Relaxed crystal structures

Ti4Al2C3 (P-3m1), relaxed in r2SCAN:
{"group": "P-3m1", "cell": {"a": 3.063, "c": 14.075}, "sites": [["C", "1a", 0, 0, 0], ["Ti", "2d", "1/3", "2/3", 0.0853], ["C", "2d", "2/3", "1/3", 0.1815], ["Ti", "2c", 0, 0, 0.256], ["Al", "2d", "1/3", "2/3", 0.4194]]}

Ni6Al2C (Fm-3m), relaxed in r2SCAN:
{"group": "Fm-3m", "cell": {"a": 7.241}, "sites": [["C", "4a", 0, 0, 0], ["Al", "8c", 0.25, 0.25, 0.25], ["Ni", "24e", 0.2555, 0, 0]]}

Mn2CoAlC (P4/mmm), relaxed in r2SCAN:
{"group": "P4/mmm", "cell": {"a": 3.935, "c": 3.77}, "sites": [["Al", "1a", 0, 0, 0], ["C", "1d", 0.5, 0.5, 0.5], ["Co", "1c", 0.5, 0.5, 0], ["Mn", "2e", 0, 0.5, 0.5]]}

Mn2FeAlC (P4/mmm), relaxed in r2SCAN:
{"group": "P4/mmm", "cell": {"a": 3.975, "c": 3.778}, "sites": [["Al", "1a", 0, 0, 0], ["C", "1d", 0.5, 0.5, 0.5], ["Fe", "1c", 0.5, 0.5, 0], ["Mn", "2e", 0, 0.5, 0.5]]}

Mn3AlC (Cmcm), relaxed in r2SCAN:
{"group": "Cmcm", "cell": {"a": 2.86, "b": 10.117, "c": 8.123}, "sites": [["C", "4a", 0, 0, 0], ["Al", "4c", 0, 0.2438, 0.25], ["Mn", "4c", 0, 0.9681, 0.25], ["Mn", "8f", 0, 0.6297, 0.022]]}

Mn3AlC (Pnma), relaxed in r2SCAN:
{"group": "Pnma", "cell": {"a": 6.963, "b": 2.92, "c": 11.533}, "sites": [["C", "4c", 0.1574, 0.25, 0.0546], ["Al", "4c", 0.4119, 0.25, 0.8314], ["Mn", "4c", 0.2922, 0.25, 0.2042], ["Mn", "4c", 0.1702, 0.25, 0.5077], ["Mn", "4c", 0.0236, 0.25, 0.8969]]}
